Crystal record: Ba2AlAgO4 (P4/mmm)

This crystal was built from Ba2ScAgO4 (P4/mmm; itself a constructed crystal) by replacing Sc by Al.

How was it computed?
Structure relaxed by HSE06 in the program VASP. Relaxed separately: r2SCAN (VASP) and the machine-learned potential SevenNet-0.

Computing times, on virtual CPUs of a shared Intel Xeon server
Method | k-points | One run
HSE06 (VASP) | 3×3×2 | 4.5 min on 2 CPUs
r2SCAN (VASP) | 6×6×3 | 2.3 min on 1 CPU
mBJ (VASP) | 6×6×3 | 2.8 min on 1 CPU
LMBJ (VASP) | 6×6×3 | 2.7 min on 1 CPU
HSEsol (VASP) | 3×3×2 | 3 min on 2 CPUs
SevenNet-0 | n/a | under 1 s on 1 CPU
One run is the wall time to compute the 8-atom cell from scratch, at fixed geometry with those k-points, plus any analysis of its bands, orbitals and charges, which differs between methods. Semilocal runs correct the energies, forces and stresses of HSE06 (VASP) for a coarse k-mesh, and a single run's time leaves them out.

A machine-learned potential finds that this structure, once disturbed, distorts and gains at least 22 meV per atom. The HSE06 k-mesh is coarse, which can put its gap about 0.1 eV off.

Where are the atoms?
data_Ba2AlAgO4
_symmetry_space_group_name_H-M 'P4/mmm'
_symmetry_Int_Tables_number 123
_cell_length_a 3.9
_cell_length_b 3.9
_cell_length_c 8.243
_cell_angle_alpha 90
_cell_angle_beta 90
_cell_angle_gamma 90
loop_
_atom_site_label
_atom_site_fract_x
_atom_site_fract_y
_atom_site_fract_z
O1 0 0.5 0.5
O2 0 0 0.2472
Al1 0 0 0.5
Ag1 0 0 0
Ba1 0.5 0.5 0.2778

Ba has 8 O at 2.68 to 2.77 Å; Al has 6 O at 1.95 to 2.08 Å.

What does the calculation predict?
Property | HSE06 | r2SCAN | SevenNet-0
Band gap (eV) | 3.11 | 2.18 | n/a
Formation energy (eV/atom) | −2.361 | −2.534 | −2.281
Volume per atom (Å³) | 15.67 | 15.65 | 16.36
Bulk modulus (GPa) | 102 | 102 | 78
Shear modulus (GPa) | 42 | 44 | 35

In HSE06 the gap is indirect.

What is known of its stability?
At 0 K, PBEsol in the program VASP finds no imaginary vibration at the zone centre, though SevenNet-0 finds it unstable, with imaginary vibration in a supercell of 32 atoms (down to 91i cm⁻¹).